Relaxed structures from a DFT study of interstitial H in amorphous In-Ga-Zn oxide (In:Ga:Zn = 1:3:6)

They can include metastable forms and reference structures, such as a clean host or a free molecule. Learned potentials proposed many of the starting structures, and made any amorphous part.

A periodic cell (Ga21HIn7O84Zn42, charge +1), relaxed in HSE06:
155
Lattice="12.4841 0 0 0 12.4841 0 0 0 12.4841" pbc="T T T"
O 6.898 2.998 0.055
Zn 1.119 5.097 0.134
Ga 3.582 7.51 0.068
Zn 11.373 3.635 0.495
O 0.317 10.802 0.456
Zn 6.302 4.748 0.622
O 9.667 2.734 0.8
Zn 2.19 11.408 0.851
O 2.452 6.15 1.038
O 1.508 0.764 1.07
O 8.052 0.248 1.249
O 11.153 0.48 1.192
O 8.843 5.506 1.295
In 10.478 6.746 1.275
O 4.75 1.277 1.486
Zn 6.613 1.743 1.517
O 0.622 3.748 1.505
O 6.095 10.274 1.497
Zn 3.888 3.054 1.654
O 4.46 7.611 1.686
Ga 9.583 1.193 1.829
O 0.822 8.534 1.831
O 10.18 8.709 1.88
O 5.213 4.525 2.211
Ga 0.19 0.392 2.281
Zn 1.183 6.762 2.428
Ga 5.669 8.746 2.391
Zn 3.868 5.894 2.456
Zn 7.335 11.364 2.585
Zn 8.792 4.193 2.684
O 7.242 7.896 2.695
O 2.753 11.276 2.678
In 11.841 9.458 2.842
Zn 4.208 12.429 2.808
O 11.798 6.423 2.926
O 7.551 2.598 2.982
Ga 8.797 8.798 3.091
Ga 1.192 3.252 3.156
O 3.013 3.173 3.42
O 12.126 11.433 3.4
O 8.767 10.554 3.539
O 6.003 12.278 3.537
O 9.716 0.86 3.648
O 0.323 1.696 3.57
O 10.498 3.758 3.567
H 1.516 8.863 3.696
Zn 6.209 3.868 3.827
O 2.657 6.597 3.868
O 5.085 9.108 4.08
Ga 11.515 5.128 4.159
Zn 1.739 11.264 4.225
O 7.755 4.94 4.339
Zn 7.317 6.769 4.31
Zn 11.087 2.117 4.384
Zn 10.269 11.508 4.372
Zn 8.137 1.64 4.545
O 0.75 4.487 4.543
O 9.066 7.612 4.453
Zn 3.461 8.265 4.596
O 1.777 9.225 4.558
O 11.5 8.921 4.848
O 3.845 0.688 4.908
Ga 3.666 2.538 5.051
Ga 5.495 12.433 5.252
O 5.395 3.087 5.392
Ga 1.893 5.785 5.363
Ga 10.467 7.588 5.552
O 10.726 5.69 5.762
O 7.099 0.627 5.928
Zn 8.863 4.76 5.939
In 5.914 9.193 5.954
O 1.332 11.639 5.968
O 8.678 2.808 6.136
O 6.559 7.136 6.112
Zn 0.524 8.866 6.118
O 11.352 1.696 6.215
O 3.325 5.227 6.349
O 0.715 6.877 6.263
O 10.231 11.361 6.315
O 2.406 2.449 6.405
O 5.093 11.071 6.415
O 4.07 8.196 6.494
Zn 2.516 0.419 6.679
Zn 6.729 2.497 6.731
Zn 12.112 11.947 6.806
Zn 4.82 6.37 6.858
O 7.667 9.686 6.915
Zn 0.485 2.381 6.98
In 8.2 11.698 7.079
Ga 9.927 2.072 7.319
O 9.993 7.935 7.291
Zn 12.064 5.791 7.397
Zn 10.306 9.793 7.643
Zn 2.698 3.995 7.679
In 7.983 7.489 7.668
O 12.279 9.86 7.682
O 8.482 5.419 7.792
O 0.715 4.132 7.865
Zn 3.259 8.867 8.018
O 3.871 0.514 8.066
O 0.561 0.697 8.076
O 9.163 0.682 8.2
Ga 4.952 11.525 8.226
O 6.716 2.708 8.594
O 10.54 3.21 8.603
O 5.428 5.996 8.648
O 6.719 11.822 8.69
O 1.746 8.1 8.821
Zn 5.692 4.191 8.928
Ga 9.533 4.67 9.068
O 4.253 10.08 9.082
O 3.757 3.471 9.233
O 11.185 5.687 9.221
Ga 0.509 9.394 9.306
O 9.439 10.424 9.337
O 7.229 8.24 9.431
Ga 3.706 1.623 9.531
Zn 7.419 10.141 9.568
Zn 6.876 1.106 9.682
Zn 10.004 12.37 9.701
Ga 0.896 0.09 9.75
In 12.381 3.933 9.762
O 1.472 10.828 9.928
Zn 2.128 6.924 10.251
In 5.72 7.174 10.377
O 5.118 1.092 10.54
O 2.179 1.179 10.498
O 11.704 12.48 10.571
O 1.442 5.163 10.65
O 11.95 8.701 10.698
Zn 3.139 10.118 10.718
O 9.015 4.315 10.8
Zn 11.3 6.787 10.812
O 8.483 1.048 10.972
Zn 3.322 4.412 10.977
Zn 9.942 9.304 10.971
O 3.87 6.311 11.084
O 12.304 2.865 11.444
O 6.948 10.951 11.362
O 2.277 8.489 11.633
O 4.936 8.713 11.636
O 6.614 5.922 11.706
O 9.684 7.504 11.681
Ga 8.534 2.812 11.77
Zn 8.481 5.996 11.85
O 9.813 10.999 12.025
Ga 8.265 11.991 12.044
Zn 4.215 0.89 12.172
Zn 1.453 2.148 12.21
O 3.846 11.314 12.177
O 3.231 3.062 12.338
Ga 5.471 10.342 12.273
Ga 11.471 11.811 12.258
O 11.703 5.685 12.435
Zn 0.596 8.976 12.411

A periodic cell (Ga21HIn7O84Zn42, charge -1), relaxed in r2SCAN:
155
Lattice="12.4841 0 0 0 12.4841 0 0 0 12.4841" pbc="T T T"
Ga 3.584 7.47 0.121
Zn 1.161 5.161 0.175
O 0.432 10.827 0.364
Zn 11.346 3.744 0.53
Zn 6.18 4.658 0.461
O 9.677 2.747 0.8
Zn 2.251 11.467 0.799
O 1.532 0.792 1.12
O 2.545 6.123 1.087
O 11.173 0.465 1.196
O 8.077 0.242 1.258
In 10.737 6.958 1.336
O 9.146 5.59 1.367
O 0.254 8.136 1.426
O 4.748 1.274 1.491
O 0.63 3.781 1.526
O 6.087 10.361 1.502
Zn 6.609 1.754 1.556
Zn 3.842 3.061 1.66
O 4.446 7.709 1.724
Ga 9.604 1.211 1.835
O 5.216 4.433 2.083
O 10.193 8.769 2.233
Ga 0.202 0.341 2.312
Zn 1.261 6.778 2.43
Ga 5.642 8.855 2.447
O 2.776 11.23 2.643
Zn 7.377 11.368 2.615
Zn 8.851 4.277 2.708
Zn 4.171 6.021 2.739
O 7.204 8.013 2.811
Zn 4.223 12.393 2.79
O 7.606 2.637 2.955
O 11.885 6.481 3.145
In 12.098 9.212 3.1
Ga 1.175 3.251 3.182
O 3.004 3.186 3.428
Ga 8.781 8.791 3.375
O 12.122 11.348 3.371
O 6.034 12.364 3.505
O 0.325 1.67 3.586
O 10.553 3.751 3.574
O 9.728 0.839 3.652
Zn 6.222 3.958 3.77
O 8.629 10.577 3.798
O 2.607 6.625 3.868
H 5.342 6.143 4.039
O 4.901 9.321 4.054
Zn 1.714 11.145 4.182
O 7.822 4.948 4.334
Ga 11.534 5.111 4.257
Zn 7.007 6.697 4.307
Zn 10.31 11.432 4.337
Zn 11.087 2.099 4.394
Zn 3.207 8.465 4.441
O 1.429 9.171 4.354
Zn 8.148 1.67 4.527
O 0.756 4.422 4.64
O 8.816 7.588 4.771
O 3.861 0.722 4.896
O 11.299 8.932 5.038
Ga 3.687 2.584 5.051
Ga 5.516 12.462 5.227
O 5.432 3.118 5.352
Ga 1.883 5.806 5.361
Ga 10.359 7.526 5.689
O 7.111 0.658 5.923
O 10.705 5.646 5.863
In 5.816 9.197 5.902
O 1.343 11.687 5.905
Zn 8.816 4.796 5.974
O 8.683 2.827 6.137
Zn 0.514 8.835 6.074
O 11.356 1.718 6.229
O 6.452 7.173 6.216
O 0.704 6.859 6.311
O 10.253 11.38 6.318
O 2.434 2.453 6.422
O 3.299 5.206 6.358
O 3.909 8.229 6.364
O 5.072 11.112 6.396
Zn 2.574 0.414 6.595
Zn 6.735 2.533 6.708
Zn 4.732 6.409 6.808
Zn 12.134 11.945 6.78
O 7.572 9.692 6.946
Zn 0.514 2.366 6.973
In 8.211 11.686 7.04
Ga 9.924 2.091 7.327
Zn 12.082 5.781 7.454
O 9.989 7.928 7.458
Zn 10.348 9.805 7.618
O 12.323 9.883 7.635
Zn 2.683 4.003 7.707
In 7.938 7.54 7.667
O 8.427 5.428 7.832
O 0.707 4.104 7.904
Zn 3.246 8.863 7.965
O 3.847 0.502 8.061
O 0.531 0.687 8.075
O 9.135 0.7 8.196
Ga 4.955 11.527 8.217
O 6.713 2.74 8.58
O 10.503 3.212 8.646
O 5.333 6.029 8.648
O 6.72 11.848 8.679
O 1.778 8.067 8.833
Zn 5.687 4.235 8.864
O 4.28 10.043 9.044
Ga 9.511 4.698 9.1
O 3.764 3.469 9.236
Ga 0.544 9.39 9.245
O 11.187 5.684 9.252
O 9.44 10.459 9.307
Ga 3.689 1.617 9.522
O 7.272 8.255 9.5
Zn 7.413 10.163 9.54
Ga 0.905 0.065 9.736
Zn 6.899 1.125 9.662
Zn 10.016 12.398 9.681
In 12.367 3.909 9.81
O 1.528 10.811 9.889
Zn 2.168 6.9 10.267
In 5.744 7.172 10.398
O 5.128 1.085 10.504
O 2.149 1.197 10.489
O 11.927 8.719 10.586
O 11.711 12.449 10.564
O 1.478 5.137 10.668
Zn 3.184 10.065 10.708
Zn 11.301 6.801 10.828
O 9.041 4.35 10.854
Zn 9.927 9.317 10.904
O 8.519 1.039 10.952
Zn 3.336 4.383 10.995
O 3.916 6.273 11.131
O 6.969 10.963 11.348
O 12.257 2.841 11.499
O 2.302 8.465 11.636
O 4.939 8.727 11.637
O 6.708 5.95 11.74
Ga 8.562 2.806 11.761
O 9.748 7.58 11.755
Zn 8.571 6.034 12.036
O 9.835 10.976 12.033
O 3.872 11.345 12.123
Ga 8.294 11.987 12.05
Zn 4.261 0.958 12.162
Zn 1.417 2.151 12.239
O 3.248 2.987 12.312
Zn 0.555 9.01 12.253
Ga 5.489 10.363 12.268
Ga 11.495 11.787 12.269
O 11.749 5.681 12.416
O 6.89 2.925 12.479

A periodic cell (Ga21HIn7O84Zn42, charge -1), relaxed in HSE06:
155
Lattice="12.4841 0 0 0 12.4841 0 0 0 12.4841" pbc="T T T"
Ga 3.589 7.47 0.113
Zn 1.156 5.16 0.174
O 0.433 10.824 0.35
Zn 11.347 3.748 0.53
Zn 6.187 4.656 0.459
O 9.686 2.726 0.787
Zn 2.247 11.457 0.816
O 1.517 0.782 1.107
O 2.534 6.139 1.074
O 11.171 0.448 1.203
O 8.077 0.248 1.25
In 10.751 6.947 1.341
O 9.173 5.579 1.37
O 0.26 8.15 1.442
O 4.756 1.285 1.489
O 0.628 3.784 1.531
O 6.095 10.332 1.492
Zn 6.618 1.773 1.554
Zn 3.843 3.064 1.653
O 4.445 7.708 1.717
Ga 9.608 1.2 1.827
O 5.209 4.436 2.073
O 10.206 8.747 2.226
Ga 0.201 0.333 2.308
Zn 1.274 6.794 2.436
Ga 5.651 8.835 2.444
Zn 7.365 11.367 2.597
Zn 8.854 4.289 2.733
Zn 4.172 6.024 2.725
O 2.766 11.261 2.659
O 7.212 7.993 2.784
Zn 4.211 12.427 2.804
O 7.587 2.659 2.965
O 11.896 6.474 3.136
In 12.093 9.206 3.106
Ga 1.175 3.246 3.178
Ga 8.78 8.785 3.342
O 2.998 3.168 3.426
O 12.123 11.337 3.364
O 6.024 12.337 3.506
O 9.725 0.85 3.642
O 0.324 1.667 3.571
O 10.558 3.76 3.585
O 8.642 10.569 3.746
Zn 6.21 3.993 3.786
O 2.619 6.621 3.874
H 5.349 6.105 4.054
O 4.928 9.28 4.062
Zn 1.694 11.124 4.191
O 7.828 4.959 4.347
Ga 11.545 5.116 4.255
Zn 7.018 6.709 4.314
Zn 10.294 11.435 4.329
Zn 11.095 2.099 4.386
O 1.432 9.156 4.357
Zn 8.155 1.69 4.523
Zn 3.218 8.458 4.459
O 0.764 4.426 4.627
O 8.811 7.61 4.754
O 3.884 0.732 4.901
Ga 3.69 2.588 5.049
O 11.306 8.908 5.031
Ga 5.53 12.456 5.225
O 5.425 3.125 5.357
Ga 1.895 5.796 5.357
Ga 10.336 7.529 5.682
O 7.12 0.652 5.913
O 10.708 5.66 5.85
In 5.821 9.206 5.913
O 1.359 11.686 5.916
Zn 8.823 4.793 5.985
O 8.678 2.828 6.146
Zn 0.507 8.795 6.071
O 11.35 1.752 6.223
O 6.458 7.194 6.226
O 0.72 6.832 6.319
O 10.248 11.374 6.312
O 2.432 2.448 6.413
O 3.302 5.211 6.368
O 3.924 8.245 6.384
O 5.075 11.117 6.398
Zn 2.603 0.413 6.573
Zn 6.734 2.522 6.706
Zn 4.734 6.423 6.827
Zn 12.15 11.901 6.793
O 7.568 9.718 6.944
Zn 0.512 2.34 6.991
In 8.215 11.699 7.044
Ga 9.929 2.097 7.328
Zn 12.078 5.752 7.44
O 9.959 7.932 7.441
Zn 10.337 9.801 7.617
O 12.314 9.859 7.636
Zn 2.671 3.995 7.696
In 7.927 7.542 7.677
O 8.437 5.441 7.839
O 0.701 4.085 7.917
Zn 3.259 8.891 7.979
O 3.848 0.505 8.065
O 0.49 0.672 8.086
O 9.157 0.694 8.185
Ga 4.962 11.54 8.215
O 6.69 2.737 8.574
O 10.497 3.221 8.646
O 5.343 6.03 8.662
O 6.721 11.86 8.676
O 1.792 8.082 8.835
Zn 5.661 4.226 8.874
Ga 9.509 4.7 9.104
O 4.279 10.074 9.055
O 3.748 3.464 9.233
Ga 0.544 9.384 9.245
O 11.184 5.682 9.251
O 9.439 10.455 9.312
Ga 3.679 1.615 9.523
O 7.245 8.26 9.484
Zn 7.414 10.169 9.537
Ga 0.889 0.063 9.739
Zn 6.881 1.133 9.669
Zn 10.012 12.393 9.686
In 12.362 3.929 9.813
O 1.513 10.813 9.88
Zn 2.182 6.913 10.269
In 5.754 7.164 10.409
O 5.112 1.095 10.51
O 2.14 1.191 10.476
O 11.936 8.714 10.587
O 11.705 12.457 10.577
O 1.468 5.156 10.661
Zn 3.172 10.087 10.709
O 9.032 4.346 10.85
Zn 11.295 6.803 10.828
Zn 9.937 9.322 10.918
O 8.508 1.039 10.952
Zn 3.312 4.385 10.985
O 3.921 6.27 11.131
O 6.966 10.964 11.351
O 12.265 2.866 11.49
O 2.312 8.474 11.637
O 4.949 8.715 11.633
Ga 8.569 2.804 11.76
O 6.714 5.966 11.757
O 9.749 7.581 11.755
O 9.831 10.987 12.032
Ga 8.288 11.99 12.047
Zn 8.577 6.038 12.052
O 3.877 11.333 12.136
Zn 4.253 0.946 12.168
Zn 1.412 2.143 12.231
O 3.231 2.995 12.31
Zn 0.563 9.005 12.26
Ga 5.491 10.346 12.265
Ga 11.496 11.784 12.272
O 11.749 5.692 12.419
O 6.9 2.931 12.473

A periodic cell (Ga21HIn7O84Zn42, charge -1), relaxed in r2SCAN:
155
Lattice="12.4841 0 0 0 12.4841 0 0 0 12.4841" pbc="T T T"
Ga 3.589 7.534 0.048
O 6.951 2.865 0.06
Zn 1.294 4.918 0.063
Zn 6.029 4.543 0.167
O 0.463 10.842 0.311
Zn 11.246 4.011 0.627
O 9.714 2.705 0.81
Zn 2.246 11.469 0.801
O 2.511 6.178 0.977
O 1.533 0.811 1.149
O 11.179 0.409 1.209
O 8.082 0.216 1.262
O 9.501 5.399 1.291
In 10.84 7.04 1.269
O 4.706 1.324 1.409
O 0.317 8.158 1.453
O 6.195 10.242 1.502
Zn 6.615 1.71 1.589
Zn 3.775 3.067 1.597
O 4.475 7.648 1.672
Ga 9.623 1.177 1.833
O 0.456 4.185 1.797
O 5.194 4.465 2.051
O 10.244 8.814 2.207
Ga 0.198 0.325 2.329
Zn 1.157 6.567 2.333
Zn 3.91 5.88 2.385
Ga 5.71 8.727 2.411
O 2.783 11.242 2.641
Zn 7.366 11.359 2.624
Zn 8.863 4.241 2.685
Zn 4.139 0.027 2.797
O 7.281 7.903 2.812
O 7.619 2.614 2.968
Ga 1.134 3.294 3.222
O 11.854 6.591 3.224
In 12.162 9.149 3.162
Ga 8.834 8.81 3.335
O 2.97 3.182 3.399
O 12.149 11.321 3.38
O 5.998 12.402 3.426
O 0.283 1.699 3.564
O 9.736 0.821 3.654
O 10.469 3.787 3.738
Zn 6.207 3.887 3.679
O 2.65 6.531 3.798
O 8.621 10.572 3.803
O 4.963 9.143 4.027
Zn 1.732 11.124 4.187
O 7.757 4.938 4.29
Ga 11.54 5.15 4.262
Zn 10.333 11.406 4.337
Zn 11.067 2.099 4.42
Zn 7.254 6.744 4.384
Zn 3.234 8.371 4.392
O 1.498 9.151 4.405
Zn 8.17 1.659 4.549
O 0.736 4.436 4.714
O 8.946 7.639 4.75
O 3.851 0.731 4.846
Ga 3.659 2.592 5.026
O 11.353 8.992 5.095
Ga 5.511 12.472 5.173
O 5.412 3.123 5.292
Ga 1.903 5.821 5.352
Ga 10.439 7.563 5.741
O 7.088 0.656 5.9
Zn 8.867 4.764 5.924
O 10.718 5.679 5.882
In 5.801 9.157 5.909
O 1.321 11.679 5.896
O 8.656 2.825 6.144
O 6.463 7.108 6.148
Zn 0.571 8.876 6.13
O 11.317 1.674 6.256
O 0.728 6.879 6.308
O 5.066 11.1 6.322
O 10.222 11.38 6.318
O 2.388 2.441 6.366
O 3.315 5.204 6.351
O 3.936 8.158 6.369
Zn 2.52 0.427 6.606
Zn 6.678 2.595 6.705
Zn 12.114 11.958 6.779
Zn 4.768 6.348 6.926
Zn 0.469 2.374 6.965
O 7.54 9.655 6.954
In 8.184 11.668 7.012
Ga 9.885 2.088 7.353
Zn 12.098 5.77 7.443
O 9.974 7.951 7.484
Zn 10.338 9.822 7.641
Zn 2.63 3.993 7.665
In 7.925 7.486 7.686
O 12.31 9.935 7.659
O 8.481 5.413 7.788
O 0.658 4.09 7.885
Zn 3.233 8.827 7.941
O 3.817 0.463 8.048
O 0.576 0.694 8.065
Ga 4.942 11.504 8.149
O 9.087 0.686 8.197
O 6.699 2.737 8.566
O 6.696 11.826 8.645
O 10.484 3.178 8.692
O 5.517 5.981 8.674
O 1.737 8.093 8.8
O 4.285 10.021 8.987
O 3.664 3.391 9.145
Ga 9.507 4.688 9.105
Zn 5.638 4.144 9.238
O 11.176 5.682 9.243
Ga 0.546 9.431 9.259
O 9.425 10.476 9.314
Ga 3.666 1.586 9.504
O 7.32 8.251 9.517
Zn 7.401 10.16 9.521
Zn 6.94 1.118 9.589
Ga 0.91 0.063 9.731
Zn 10.004 12.406 9.682
In 12.387 3.947 9.838
O 1.563 10.833 9.879
Zn 2.152 6.913 10.226
In 5.823 7.134 10.439
O 5.141 1.105 10.469
O 2.162 1.163 10.537
O 1.565 5.125 10.523
O 11.713 0.012 10.561
O 11.915 8.771 10.586
Zn 3.231 10.059 10.67
Zn 11.336 6.84 10.786
O 8.538 1.03 10.942
Zn 3.496 4.414 10.932
O 8.97 4.358 10.854
Zn 9.909 9.311 10.895
H 5.285 4.144 10.994
O 3.912 6.387 11.052
O 6.962 10.997 11.335
O 12.264 3.018 11.629
O 2.297 8.525 11.592
O 4.951 8.749 11.59
Ga 8.602 2.784 11.78
O 9.768 7.58 11.771
O 6.739 6.175 12.025
O 9.842 10.97 12.022
Ga 8.309 11.988 12.044
Zn 4.466 0.705 12.132
Zn 8.603 6.019 12.112
Zn 1.369 2.067 12.187
O 3.916 11.282 12.164
O 11.923 5.824 12.346
Zn 0.563 9.005 12.261
Ga 5.552 10.303 12.29
Ga 11.501 11.777 12.253
O 2.829 3.385 12.462

A periodic cell (Ga21HIn7O84Zn42, charge -1), relaxed in HSE06:
155
Lattice="12.4841 0 0 0 12.4841 0 0 0 12.4841" pbc="T T T"
O 6.962 2.882 0.045
Ga 3.599 7.542 0.046
Zn 1.293 4.932 0.089
Zn 6.029 4.552 0.169
O 0.455 10.842 0.307
Zn 11.26 3.978 0.611
O 9.716 2.695 0.797
Zn 2.235 11.464 0.818
O 2.506 6.197 0.988
O 1.511 0.803 1.134
O 11.172 0.404 1.213
O 8.082 0.223 1.252
O 9.483 5.413 1.305
In 10.852 7.013 1.28
O 4.72 1.321 1.407
O 0.311 8.178 1.461
O 6.186 10.237 1.497
Zn 6.626 1.732 1.565
Zn 3.778 3.059 1.596
O 4.469 7.664 1.675
Ga 9.62 1.177 1.826
O 0.451 4.112 1.77
O 5.186 4.466 2.052
O 10.247 8.782 2.197
Ga 0.192 0.327 2.326
Zn 3.916 5.893 2.377
Zn 1.195 6.647 2.362
Ga 5.7 8.738 2.421
Zn 7.361 11.361 2.607
Zn 8.866 4.256 2.704
O 2.775 11.27 2.651
Zn 4.153 0.03 2.805
O 7.264 7.91 2.814
O 7.61 2.624 2.967
Ga 1.136 3.278 3.214
O 11.877 6.573 3.206
In 12.142 9.166 3.151
Ga 8.829 8.802 3.307
O 2.967 3.158 3.398
O 12.144 11.319 3.373
O 5.998 12.374 3.442
O 9.733 0.834 3.646
O 0.285 1.689 3.563
O 10.472 3.795 3.747
Zn 6.205 3.887 3.685
O 2.671 6.539 3.814
O 8.637 10.563 3.754
O 4.97 9.147 4.043
Zn 1.717 11.107 4.191
O 7.746 4.947 4.298
Ga 11.555 5.149 4.255
Zn 10.315 11.416 4.334
Zn 11.074 2.101 4.415
Zn 7.255 6.754 4.392
Zn 3.239 8.381 4.42
O 1.489 9.139 4.389
Zn 8.17 1.668 4.544
O 0.75 4.439 4.69
O 8.95 7.64 4.722
O 3.872 0.731 4.859
Ga 3.662 2.586 5.024
O 11.354 8.969 5.078
Ga 5.523 12.461 5.181
O 5.406 3.124 5.295
Ga 1.916 5.809 5.349
Ga 10.422 7.56 5.728
O 7.097 0.649 5.897
Zn 8.87 4.762 5.926
O 10.725 5.687 5.866
In 5.809 9.168 5.916
O 1.339 11.672 5.906
O 8.653 2.825 6.146
Zn 0.559 8.838 6.114
O 6.471 7.132 6.159
O 11.316 1.698 6.251
O 0.743 6.856 6.311
O 5.072 11.102 6.337
O 10.221 11.377 6.315
O 2.389 2.435 6.359
O 3.321 5.207 6.355
O 3.955 8.174 6.388
Zn 2.548 0.423 6.585
Zn 6.681 2.585 6.705
Zn 12.133 11.925 6.787
Zn 4.772 6.357 6.935
O 7.545 9.681 6.939
Zn 0.47 2.352 6.989
In 8.189 11.681 7.022
Ga 9.891 2.093 7.348
Zn 12.098 5.745 7.429
O 9.951 7.955 7.459
Zn 10.332 9.82 7.639
Zn 2.633 3.982 7.653
In 7.923 7.492 7.688
O 12.306 9.905 7.654
O 8.49 5.43 7.788
O 0.661 4.077 7.896
Zn 3.256 8.854 7.958
O 3.817 0.464 8.056
O 0.549 0.678 8.075
O 9.111 0.683 8.187
Ga 4.952 11.517 8.159
O 6.674 2.731 8.564
O 6.702 11.835 8.649
O 10.483 3.195 8.673
O 5.498 5.975 8.686
O 1.761 8.104 8.804
O 4.287 10.051 9.007
Ga 9.511 4.693 9.102
O 3.644 3.386 9.153
Zn 5.619 4.136 9.244
O 11.178 5.684 9.242
Ga 0.549 9.419 9.253
O 9.427 10.468 9.32
Ga 3.655 1.585 9.507
O 7.282 8.252 9.489
Zn 7.407 10.161 9.523
Zn 6.917 1.126 9.604
Ga 0.897 0.061 9.737
Zn 10 12.403 9.686
In 12.392 3.971 9.838
O 1.544 10.831 9.873
Zn 2.165 6.925 10.234
In 5.822 7.123 10.439
O 5.122 1.109 10.48
O 2.156 1.151 10.534
O 1.545 5.148 10.538
O 11.708 0.009 10.569
O 11.929 8.757 10.583
Zn 3.213 10.078 10.675
O 8.976 4.357 10.845
Zn 11.333 6.831 10.796
O 8.529 1.03 10.942
Zn 3.466 4.417 10.933
Zn 9.931 9.315 10.913
H 5.27 4.136 11.005
O 3.914 6.388 11.062
O 6.964 10.991 11.343
O 12.257 3.008 11.591
O 2.307 8.534 11.602
O 4.965 8.733 11.592
Ga 8.608 2.788 11.771
O 9.777 7.579 11.773
O 6.747 6.172 12.007
O 9.841 10.981 12.024
Ga 8.307 11.99 12.04
Zn 4.447 0.685 12.136
Zn 8.609 6.025 12.12
Zn 1.363 2.077 12.182
O 3.918 11.267 12.175
Zn 0.569 9.008 12.26
Ga 5.554 10.288 12.286
Ga 11.5 11.782 12.257
O 11.914 5.813 12.359
O 2.82 3.391 12.469
